Relaxed structures from a DFT study of interstitial H near the interface of amorphous Al2O3 on amorphous In3GaZn2O8

They can include metastable forms and reference structures, such as a clean host or a free molecule. Learned potentials proposed many of the starting structures, and made any amorphous part.

A periodic cell (Al52Ga10HIn30O158Zn20, net moment 1 μB), relaxed in r2SCAN:
271
Lattice="11 0 0 0 11 0 0 0 26.1985" pbc="T T T"
O 7.544 9.492 0.232
O 0.331 10.079 0.196
In 8.22 3.536 0.415
In 2.558 3.755 0.647
O 5.529 7.178 0.599
Zn 6.95 0.258 0.807
Zn 3.597 0.35 0.771
O 9.229 5.199 0.987
Ga 5.726 5.291 1.04
O 5.976 3.2 1.139
In 3.456 7.469 1.099
O 1.305 7.745 1.145
In 9.396 9.116 1.081
O 3.852 5.232 1.411
In 0.097 6.03 1.423
Zn 0.043 2.422 1.628
O 9.174 2.252 1.707
O 3.27 9.682 1.726
O 3.287 2.044 1.905
Zn 1.335 9.729 1.956
O 1.036 3.986 2.26
O 5.853 0.124 2.411
O 9.453 7.5 2.405
O 0.861 0.797 2.563
O 8.861 10.534 2.566
O 6.534 5.647 2.734
Zn 8.467 5.738 2.705
In 5.332 2.129 2.788
O 3.933 7.273 3.157
Zn 4.133 5.204 3.42
Ga 10.326 0.098 3.524
Ga 2.34 1.546 3.473
Zn 8.873 2.738 3.538
O 0.579 6.518 3.609
O 0.25 9.446 3.634
In 4.287 9.462 3.562
O 7.164 1.976 3.933
O 9.448 4.519 4.002
Ga 10.207 7.742 4.119
In 7.269 10.711 4.139
O 4.715 3.535 4.194
O 6.165 8.931 4.184
O 3.555 0.378 4.264
In 0.653 4.441 4.312
Zn 2.318 7.132 4.3
O 10.057 1.522 4.612
In 6.432 6.899 4.564
O 2.658 5.297 4.819
O 1.774 2.583 4.893
O 8.558 7.14 5.013
O 2.959 8.728 5.224
Zn 1.194 9.506 5.376
In 6.314 2.883 5.622
O 8.862 10.177 5.562
O 6.861 4.999 5.666
O 10.871 8.102 5.903
Zn 4.308 0.5 6.042
O 6.343 0.497 5.974
In 8.967 5.009 6.053
In 3.14 3.901 6.194
O 0.116 4.839 6.309
O 5.175 6.944 6.265
In 9.171 1.053 6.476
Zn 1.181 1.602 6.533
O 4.505 2.376 6.601
O 8.147 2.96 6.741
In 8.9 8.422 6.842
O 1.22 10.666 6.871
Zn 0.402 6.566 7.067
In 3.896 8.258 7.125
Zn 5.879 5.489 7.3
O 10.626 1.948 7.572
O 4.306 10.307 7.623
O 9.379 6.437 7.66
O 2.119 2.856 7.761
O 1.8 7.755 7.888
O 7.181 8.759 7.979
In 6.447 10.769 7.985
O 4.187 4.718 8.061
Ga 0.953 9.473 8.217
O 8.37 0.566 8.394
In 4.005 2.551 8.689
In 7.779 2.782 8.834
O 10.202 9.166 8.807
O 5.942 1.712 8.891
O 6.85 4.828 8.906
In 0.382 3.029 9.12
Zn 8.647 5.621 9.251
O 4.396 8.024 9.253
O 9.446 3.871 9.772
Zn 2.302 7.482 9.815
O 1.838 9.658 9.849
In 3.966 10.112 9.848
In 6.588 8.181 9.898
In 4.86 5.227 10.015
O 3.29 1.108 10.057
In 9.297 0.101 10.186
O 6.074 10.23 10.229
O 1.813 3.748 10.445
O 8.533 7.217 10.425
Ga 10.187 8.065 10.352
O 10.893 1.371 10.47
Zn 1.531 0.424 10.676
O 4.662 3.279 10.721
O 0.551 6.902 10.67
Zn 5.934 1.586 10.886
O 7.923 1.688 10.852
O 3.226 6.29 11.059
O 6.056 6.491 11.156
O 9.9 9.531 11.534
Ga 3.056 2.764 11.554
In 9.098 3.027 11.846
In 1.443 5.31 11.86
O 3.758 9.535 12.007
Zn 7.872 6.478 12.167
In 4.52 7.469 12.268
O 2.094 1.345 12.363
O 10.913 3.714 12.561
O 5.308 1.239 12.688
O 8.055 4.635 12.716
O 6.272 8.561 12.687
Zn 5.566 10.35 12.735
O 2.864 4.065 12.893
Ga 0.578 1.923 13.141
O 9.876 1.307 13.223
Ga 9.919 9.028 13.312
O 8.73 7.609 13.542
In 2.501 9.402 13.627
O 0.627 8.483 13.825
O 0.722 5.737 13.908
O 3.422 7.468 13.983
Ga 5.912 2.046 14.197
O 5.695 3.901 14.232
Al 7.517 4.232 14.348
Al 10.929 4.25 14.281
Zn 3.877 4.508 14.357
H 2.137 0.785 14.455
O 7.715 2.436 14.496
O 1.51 0.057 14.58
In 7.125 8.521 14.592
O 0.874 2.838 14.749
O 6.356 10.471 14.665
Al 0.715 7.112 14.945
O 9.439 9.952 14.866
In 9.177 1.085 15.218
O 9.446 4.474 15.214
O 7.28 5.708 15.406
O 3.083 9.344 15.702
Al 3.647 7.601 15.838
O 5.244 1.576 15.922
O 4.056 5.75 15.915
O 10.217 7.263 15.911
O 5.615 7.679 15.944
Al 8.94 6.03 16.053
O 1.921 6.843 16.16
Al 6.151 0.07 16.289
O 3 3.512 16.273
Al 9.773 8.972 16.337
Al 5.76 5.858 16.425
Al 1.895 10.479 16.35
Al 1.219 2.62 16.511
O 8.088 8.426 16.631
O 10.391 2.047 16.73
Al 2.369 5.172 16.693
O 7.834 0.394 16.79
O 2.09 1.133 16.873
O 0.316 9.729 16.928
Al 4.532 2.868 16.955
O 0.638 4.332 16.965
O 5.723 4.182 17.238
Al 9.767 3.623 17.328
O 5.491 9.848 17.384
Al 6.532 8.281 17.493
O 8.875 5.208 17.623
O 8.036 2.906 17.795
O 3.833 7.744 17.855
O 6.59 6.425 17.984
Al 7.245 4.456 18.141
O 2.597 10.247 18.195
Al 7.909 1.25 18.331
Al 4.094 9.392 18.35
O 2.522 5.312 18.443
O 4.198 2.044 18.456
Al 2.537 1.154 18.719
Al 0.823 9.641 18.684
O 1.424 2.606 18.755
Al 2.686 6.97 18.953
O 10.203 3.528 19.143
Al 1.081 4.393 19.095
O 6.459 0.637 19.153
O 1.309 8.021 19.154
O 6.806 8.578 19.244
O 10.131 9.131 19.256
O 9.316 0.91 19.356
O 0.025 5.793 19.429
O 0.798 0.247 19.523
Al 10.87 1.881 19.493
Al 7.184 6.845 19.705
O 7.47 4.764 19.885
Al 9.41 5.072 19.912
Al 10.636 7.47 19.904
Al 5.064 1.578 19.971
O 8.898 6.848 20.028
O 4.505 9.387 20.134
Al 6.353 10.03 20.289
Al 9.444 10.385 20.26
O 3.324 0.913 20.4
O 3.4 6.809 20.551
O 1.806 4.34 20.893
O 5.898 6.426 20.871
O 5.892 2.864 20.968
O 7.942 10.25 21.07
O 0.42 1.94 21.236
Al 6.107 4.667 21.322
Al 4.795 7.796 21.308
O 5.539 0.397 21.372
Al 0.935 0.23 21.453
O 2.045 9.849 21.519
Al 3.764 10.511 21.481
O 9.813 4.671 21.601
Al 2.91 5.524 21.645
O 0.117 7.469 21.615
O 10.393 10.438 21.719
O 6.138 8.82 21.958
Al 1.331 3.125 22.086
O 4.33 4.6 22.195
Al 6.488 1.7 22.311
Al 1.665 8.19 22.386
Al 0.07 5.789 22.51
O 3.587 8.311 22.581
O 8.149 2.321 22.682
Al 7.516 9.609 22.66
O 7.151 4.884 22.823
O 1.847 6.332 22.796
O 2.728 2.448 22.996
Al 8.797 4.14 22.963
O 0.591 4.074 23.327
O 3.946 10.943 23.286
O 0.992 0.455 23.405
Al 10.415 10.03 23.421
O 6.976 0.109 23.549
Al 4.112 3.428 23.509
O 8.943 8.931 23.462
O 5.555 2.414 23.679
O 9.759 5.913 23.74
O 0.711 8.841 23.85
Al 2.62 0.893 23.874
O 4.956 6.453 24.047
Al 6.504 5.783 24.229
Al 4.096 7.921 24.211
Al 8.548 1.571 24.266
Al 5.372 10.818 24.348
Al 9.195 7.405 24.411
O 9.81 0.353 24.555
O 9.313 3.383 24.593
O 7.5 7.141 24.831
O 5.339 9.113 24.811
Al 0.043 3.862 24.971
O 3.975 3.404 25.29
O 2.768 8.052 25.337
Al 0.505 0.618 25.366
O 2.322 0.631 25.548
O 7.436 1.803 25.642
Al 5.655 2.598 25.585
O 6.552 4.625 25.566
Al 0.976 8.422 25.617
O 5.156 0.782 25.822
O 10.222 7.787 25.782
Al 6.505 8.236 25.827
O 0.425 2.341 25.857
O 1 4.967 25.959

A periodic cell (Al52Ga10HIn30O158Zn20, charge -1), relaxed in r2SCAN:
271
Lattice="11 0 0 0 11 0 0 0 26.1985" pbc="T T T"
O 7.558 9.496 0.218
O 0.348 10.082 0.184
In 8.22 3.546 0.414
In 2.56 3.748 0.641
O 5.533 7.176 0.582
Zn 3.616 0.348 0.77
Zn 6.989 0.267 0.818
O 9.234 5.208 0.97
Ga 5.724 5.288 1.03
O 5.979 3.2 1.13
In 3.46 7.467 1.091
O 1.31 7.745 1.138
In 9.408 9.12 1.074
O 3.852 5.231 1.398
In 0.103 6.027 1.42
Zn 0.041 2.419 1.628
O 9.171 2.256 1.7
O 3.271 9.679 1.714
O 3.283 2.043 1.896
Zn 1.337 9.735 1.956
O 1.034 3.984 2.252
O 5.855 0.126 2.392
O 9.441 7.504 2.391
O 8.852 10.547 2.545
O 0.854 0.794 2.562
O 6.535 5.641 2.716
Zn 8.467 5.741 2.694
In 5.325 2.128 2.78
O 3.932 7.266 3.147
Zn 4.121 5.199 3.415
Ga 10.312 0.098 3.528
Ga 2.336 1.546 3.468
Zn 8.863 2.737 3.535
O 0.561 6.51 3.592
O 0.231 9.442 3.618
In 4.278 9.458 3.557
O 7.153 1.977 3.924
O 9.437 4.52 3.991
Ga 10.191 7.736 4.106
In 7.258 10.714 4.133
O 3.569 0.385 4.244
O 4.702 3.532 4.186
O 6.157 8.933 4.181
In 0.636 4.433 4.31
Zn 2.302 7.124 4.277
In 6.415 6.891 4.548
O 10.043 1.526 4.61
O 2.636 5.29 4.802
O 1.763 2.578 4.887
O 8.54 7.133 4.997
O 2.929 8.727 5.191
Zn 1.165 9.499 5.37
O 8.859 10.181 5.544
In 6.3 2.884 5.618
O 6.845 4.995 5.658
O 10.85 8.091 5.887
Zn 4.307 0.494 6.029
O 6.354 0.515 5.983
In 8.947 5.008 6.048
In 3.123 3.903 6.19
O 5.135 6.913 6.228
O 0.093 4.833 6.309
In 9.137 1.054 6.477
Zn 1.167 1.591 6.526
O 4.487 2.366 6.599
O 8.133 2.968 6.74
In 8.879 8.421 6.822
O 1.217 10.656 6.863
Zn 0.371 6.562 7.075
In 3.85 8.227 7.084
Zn 5.859 5.487 7.295
O 10.614 1.901 7.575
O 4.316 10.275 7.587
O 9.348 6.438 7.662
O 2.085 2.865 7.752
O 1.749 7.768 7.885
O 7.157 8.78 7.945
O 4.16 4.699 8.049
In 6.428 10.784 7.996
Ga 0.89 9.487 8.22
O 8.33 0.613 8.43
In 3.968 2.533 8.679
In 7.762 2.799 8.836
O 10.131 9.185 8.801
O 5.922 1.722 8.939
O 6.806 4.851 8.919
In 0.339 3.054 9.091
O 4.376 7.962 9.183
Zn 8.632 5.604 9.262
O 9.411 3.845 9.755
Zn 2.21 7.507 9.818
In 6.54 8.074 9.805
In 3.889 10.055 9.766
O 1.757 9.674 9.856
O 3.26 1.042 9.954
In 4.765 5.28 9.995
In 9.259 0.102 10.216
Ga 10.098 8.087 10.349
O 6.023 10.119 10.276
O 1.727 3.874 10.406
O 8.473 7.186 10.447
O 10.846 1.405 10.489
Zn 1.518 0.508 10.666
O 4.565 3.304 10.742
O 0.473 6.953 10.674
Zn 5.934 1.859 10.923
O 7.883 1.671 11.006
O 3.15 6.346 11.055
O 5.991 6.483 11.2
Ga 2.888 2.981 11.55
O 9.835 9.517 11.571
In 9.253 2.951 11.891
In 1.332 5.434 11.922
O 3.705 9.491 11.957
Zn 7.829 6.406 12.206
In 4.47 7.426 12.33
Zn 5.613 10.222 12.261
O 2.265 1.403 12.358
O 10.828 4.024 12.532
H 4.162 1.141 12.686
O 5.152 1.112 12.698
O 7.941 4.529 12.69
O 6.215 8.539 12.822
O 2.86 4.238 12.877
Ga 9.919 8.924 13.325
O 10.099 1.418 13.358
Ga 0.922 1.464 13.618
O 8.672 7.554 13.587
In 2.479 9.42 13.643
O 0.618 8.386 13.819
O 3.378 7.507 14.027
O 0.861 5.69 14.103
O 5.563 3.584 14.228
Al 7.293 4.088 14.249
Al 0.001 4.197 14.261
Ga 5.97 1.708 14.372
Zn 3.806 4.336 14.449
O 7.721 2.346 14.472
In 7.15 8.697 14.625
O 1.408 10.962 14.559
O 6.407 10.731 14.729
O 1.029 2.874 14.793
O 9.388 9.917 14.84
Al 0.732 7.106 15.042
In 9.223 1.077 15.257
O 9.603 4.386 15.334
O 7.255 5.532 15.379
O 3.106 9.38 15.733
O 4.064 5.76 15.896
O 10.176 7.253 15.931
Al 3.659 7.632 15.855
O 5.648 7.68 15.932
Al 8.947 5.938 15.968
O 5.281 1.551 16.129
O 3.05 3.529 16.321
O 1.942 6.907 16.276
Al 9.758 8.973 16.346
Al 1.869 10.526 16.265
Al 5.765 5.86 16.418
Al 6.227 0.086 16.465
Al 1.278 2.637 16.575
O 8.053 8.525 16.64
O 10.455 2.052 16.749
Al 2.404 5.207 16.716
O 7.935 0.38 16.871
O 2.121 1.132 16.893
O 0.308 9.736 16.921
Al 4.552 2.886 17.045
O 0.714 4.347 17.05
Al 9.805 3.662 17.253
O 5.721 4.206 17.282
O 5.508 9.818 17.418
Al 6.529 8.26 17.509
O 8.885 5.235 17.609
O 8.057 2.921 17.764
O 3.882 7.743 17.878
O 6.617 6.433 17.97
Al 7.278 4.472 18.122
O 2.605 10.255 18.235
Al 7.946 1.296 18.375
Al 4.089 9.396 18.36
O 4.174 2.083 18.539
O 2.582 5.315 18.471
Al 2.54 1.134 18.746
Al 0.843 9.651 18.667
O 1.447 2.602 18.771
Al 2.704 6.981 18.954
O 6.459 0.655 19.129
O 10.215 3.544 19.116
Al 1.102 4.405 19.059
O 1.327 8.032 19.157
O 6.824 8.566 19.26
O 10.147 9.141 19.257
O 9.327 0.948 19.41
O 0.055 5.805 19.429
O 0.794 0.254 19.526
Al 10.883 1.906 19.492
Al 7.209 6.836 19.704
O 7.488 4.768 19.874
Al 9.44 5.074 19.89
Al 10.656 7.479 19.898
Al 5.062 1.577 20.006
O 8.921 6.847 20.027
O 4.525 9.386 20.142
Al 6.367 10.022 20.288
Al 9.469 10.396 20.263
O 3.318 0.896 20.446
O 3.414 6.826 20.561
O 1.816 4.35 20.893
O 5.915 6.422 20.866
O 5.918 2.86 20.98
O 7.958 10.254 21.062
O 0.432 1.948 21.24
Al 6.127 4.665 21.313
Al 4.819 7.795 21.308
Al 0.953 0.238 21.444
O 5.565 0.392 21.371
O 2.042 9.839 21.52
Al 3.767 10.478 21.499
O 9.83 4.671 21.588
Al 2.925 5.527 21.636
O 0.129 7.471 21.613
O 10.408 10.45 21.726
O 6.162 8.815 21.964
Al 1.346 3.135 22.08
O 4.346 4.6 22.186
Al 6.513 1.695 22.318
Al 1.675 8.191 22.38
Al 0.086 5.791 22.496
O 3.61 8.341 22.576
O 8.169 2.324 22.683
Al 7.536 9.615 22.655
O 7.168 4.888 22.816
O 1.867 6.34 22.793
O 2.741 2.457 22.996
Al 8.817 4.15 22.954
O 0.603 4.08 23.324
O 3.962 10.949 23.289
O 1.012 0.458 23.407
Al 10.435 10.038 23.422
O 6.989 0.111 23.544
Al 4.129 3.432 23.503
O 8.961 8.938 23.46
O 5.57 2.416 23.676
O 9.769 5.917 23.725
O 0.724 8.842 23.847
Al 2.638 0.904 23.873
O 4.97 6.463 24.018
Al 6.515 5.788 24.218
Al 4.11 7.93 24.204
Al 8.576 1.589 24.269
Al 5.39 10.82 24.349
Al 9.208 7.408 24.402
O 9.828 0.362 24.554
O 9.327 3.392 24.589
O 7.512 7.144 24.822
O 5.35 9.117 24.811
Al 0.056 3.869 24.967
O 3.986 3.409 25.282
O 2.778 8.05 25.327
Al 0.525 0.624 25.362
O 2.34 0.645 25.547
O 7.452 1.808 25.635
Al 5.664 2.596 25.579
O 6.555 4.629 25.553
Al 0.987 8.423 25.612
O 5.169 0.786 25.817
O 10.232 7.79 25.773
Al 6.518 8.239 25.823
O 0.436 2.347 25.854
O 1.01 4.974 25.951

A periodic cell (Al52Ga10HIn30O158Zn20, charge +1), relaxed in HSE06:
271
Lattice="11 0 0 0 11 0 0 0 26.1985" pbc="T T T"
O 7.526 9.468 0.24
O 0.323 10.061 0.19
In 8.248 3.518 0.386
In 2.58 3.765 0.644
O 5.532 7.181 0.608
Zn 6.907 0.227 0.788
Zn 3.584 0.35 0.752
O 9.234 5.171 1.018
Ga 5.743 5.301 1.04
O 5.989 3.197 1.139
In 3.462 7.467 1.078
O 1.308 7.708 1.123
In 9.371 9.087 1.075
O 3.871 5.225 1.411
In 0.098 6.006 1.399
Zn 0.064 2.42 1.59
O 9.193 2.257 1.703
O 3.27 9.682 1.73
O 3.311 2.042 1.908
Zn 1.331 9.704 1.929
O 1.048 3.986 2.256
O 5.868 0.133 2.438
O 9.463 7.488 2.405
O 0.875 0.798 2.557
O 8.869 10.493 2.583
Zn 8.469 5.724 2.717
In 5.364 2.136 2.78
O 6.524 5.67 2.761
O 3.926 7.279 3.132
Zn 4.151 5.189 3.409
Ga 10.345 0.091 3.487
Ga 2.363 1.526 3.455
Zn 8.896 2.71 3.534
O 0.587 6.506 3.606
O 0.264 9.441 3.625
In 4.285 9.452 3.551
O 7.173 1.969 3.951
O 9.454 4.497 4.019
Ga 10.219 7.736 4.106
O 4.737 3.515 4.205
O 6.149 8.941 4.205
In 7.28 10.701 4.15
O 3.554 0.356 4.285
In 0.665 4.445 4.302
Zn 2.336 7.107 4.28
O 10.039 1.466 4.617
In 6.451 6.916 4.586
O 2.686 5.275 4.829
O 1.789 2.577 4.858
O 8.559 7.14 5.01
O 2.978 8.701 5.221
Zn 1.213 9.48 5.362
In 6.356 2.891 5.625
O 8.826 10.162 5.612
O 6.878 4.997 5.692
O 10.86 8.103 5.888
Zn 4.375 0.511 6.033
O 6.402 0.507 6.014
In 8.982 5.003 6.047
In 3.175 3.837 6.141
O 0.121 4.848 6.289
O 5.219 6.965 6.294
In 9.143 1.037 6.485
Zn 1.196 1.569 6.479
O 4.573 2.387 6.625
O 8.152 2.959 6.782
In 8.899 8.41 6.843
O 1.235 10.646 6.848
Zn 0.41 6.577 7.042
In 3.92 8.279 7.107
Zn 5.881 5.471 7.318
O 10.638 1.948 7.484
O 9.377 6.43 7.641
O 4.352 10.315 7.615
O 2.163 2.824 7.706
O 1.82 7.768 7.85
O 7.213 8.772 8.013
In 6.475 10.787 8.027
O 4.215 4.708 8.109
Ga 0.954 9.467 8.193
O 8.392 0.581 8.448
In 4.033 2.564 8.699
O 10.217 9.146 8.786
In 7.82 2.793 8.878
O 6.872 4.831 8.944
O 5.982 1.737 8.965
In 0.395 2.991 9.024
Zn 8.676 5.621 9.247
O 4.377 8.057 9.229
O 9.52 3.879 9.735
Zn 2.351 7.537 9.783
O 1.847 9.691 9.805
In 3.974 10.148 9.826
In 6.576 8.177 9.893
O 3.281 1.122 10.028
In 4.896 5.205 10.053
O 6.074 10.195 10.214
In 9.274 0.14 10.254
Ga 10.186 8.073 10.326
O 10.877 1.381 10.396
O 1.799 3.668 10.371
O 8.539 7.211 10.432
Zn 1.51 0.453 10.641
O 0.59 6.951 10.611
O 4.63 3.283 10.749
O 8.022 1.775 10.928
Zn 6.016 1.744 10.973
O 3.246 6.302 11.047
O 6.027 6.543 11.156
O 9.881 9.524 11.543
Ga 3.004 2.715 11.553
In 1.464 5.273 11.667
In 9.355 3.086 11.87
O 3.676 9.515 11.964
Zn 7.875 6.386 12.151
O 2.102 1.263 12.343
In 4.482 7.492 12.294
O 10.844 4.359 12.598
O 7.95 4.526 12.615
O 5.318 1.248 12.699
O 6.185 8.608 12.724
Zn 5.466 10.371 12.745
O 2.804 4.07 12.824
O 10.041 1.499 13.294
Ga 9.867 8.918 13.311
O 8.617 7.582 13.532
In 2.311 9.373 13.481
Ga 0.853 1.391 13.634
O 0.553 8.2 13.716
O 3.37 7.62 14.01
Ga 5.858 2.036 14.246
O 5.629 3.879 14.233
Al 0.038 4.227 14.332
Al 7.481 4.197 14.283
Zn 3.759 4.388 14.378
O 7.663 2.407 14.503
O 1.309 10.824 14.548
In 7.067 8.561 14.601
O 0.904 2.78 14.803
O 1.183 5.463 14.796
O 9.4 9.948 14.805
O 6.163 10.455 14.752
O 9.442 4.489 15.069
Al 0.72 7.11 15.114
In 9.148 1.13 15.212
O 7.237 5.666 15.367
H 4.068 10.015 15.575
O 3.238 9.529 15.681
O 3.971 5.784 15.843
O 10.132 7.268 15.909
Al 3.667 7.609 15.857
O 5.576 7.673 15.918
O 5.207 1.596 15.974
Al 8.919 5.944 15.977
O 2.939 3.551 16.273
O 1.944 7.216 16.338
Al 9.688 8.992 16.321
Al 1.77 10.535 16.285
Al 6.156 0.121 16.37
Al 5.703 5.832 16.379
Al 2.187 5.265 16.502
Al 1.194 2.637 16.595
O 7.995 8.527 16.608
O 10.341 2.034 16.733
O 7.845 0.412 16.791
O 2.058 1.133 16.852
O 0.26 9.715 16.912
Al 4.455 2.904 16.978
O 0.521 4.293 17.079
O 5.667 4.198 17.23
Al 9.731 3.583 17.41
O 5.435 9.868 17.385
Al 6.461 8.269 17.491
O 8.836 5.166 17.559
O 7.986 2.898 17.827
O 6.571 6.421 17.942
O 3.905 7.771 17.868
Al 7.208 4.468 18.114
O 2.556 10.227 18.151
O 2.442 5.351 18.295
Al 7.902 1.247 18.355
Al 4.066 9.413 18.394
O 4.148 2.049 18.464
Al 2.501 1.127 18.718
O 1.382 2.58 18.725
Al 0.8 9.619 18.668
Al 2.672 6.971 18.868
Al 1.058 4.406 19.018
O 6.431 0.626 19.134
O 10.146 3.497 19.2
O 1.299 8.015 19.163
O 6.753 8.562 19.236
O 10.117 9.115 19.247
O 9.307 0.891 19.366
O 10.99 5.773 19.438
O 0.788 0.226 19.521
Al 10.854 1.868 19.521
Al 7.161 6.827 19.681
O 7.439 4.778 19.862
Al 9.383 5.064 19.936
Al 10.62 7.455 19.898
Al 5.041 1.574 19.963
O 8.874 6.839 20.003
O 4.48 9.396 20.149
Al 6.334 10.016 20.296
Al 9.44 10.362 20.257
O 3.312 0.888 20.386
O 3.4 6.787 20.477
O 1.824 4.315 20.83
O 5.891 6.426 20.873
O 5.872 2.867 20.959
O 7.931 10.228 21.055
O 0.437 1.92 21.24
Al 6.088 4.67 21.321
Al 4.774 7.787 21.273
O 5.533 0.406 21.367
Al 0.928 0.209 21.457
O 2.042 9.839 21.535
Al 3.754 10.508 21.485
O 9.78 4.673 21.617
Al 2.899 5.519 21.585
O 0.082 7.466 21.613
O 10.383 10.427 21.717
O 6.11 8.831 21.943
Al 1.35 3.13 22.05
O 4.313 4.608 22.192
Al 6.468 1.715 22.298
Al 1.646 8.168 22.367
Al 0.049 5.783 22.498
O 3.572 8.261 22.561
Al 7.501 9.598 22.646
O 8.129 2.314 22.68
O 1.829 6.314 22.738
O 7.133 4.871 22.828
O 2.727 2.446 22.992
Al 8.777 4.122 22.969
O 0.595 4.066 23.294
O 3.94 10.937 23.28
O 0.987 0.436 23.408
Al 10.398 10.002 23.411
O 6.979 0.103 23.545
Al 4.105 3.433 23.507
O 8.923 8.915 23.45
O 5.544 2.41 23.679
O 9.767 5.904 23.753
O 0.693 8.815 23.843
Al 2.613 0.89 23.863
O 4.951 6.44 24.094
Al 8.518 1.528 24.245
Al 6.501 5.773 24.234
Al 4.088 7.909 24.194
Al 5.37 10.813 24.331
Al 9.192 7.396 24.401
O 9.796 0.328 24.538
O 9.314 3.369 24.584
O 7.498 7.132 24.822
O 5.332 9.107 24.792
Al 0.054 3.831 24.934
Al 0.497 0.593 25.334
O 3.981 3.397 25.292
O 2.766 8.05 25.331
O 2.315 0.619 25.534
O 7.433 1.798 25.635
Al 5.659 2.592 25.582
O 6.571 4.631 25.584
Al 0.966 8.41 25.606
O 5.162 0.766 25.818
O 0.413 2.311 25.828
O 10.206 7.784 25.782
Al 6.492 8.222 25.804
O 1 4.919 25.953
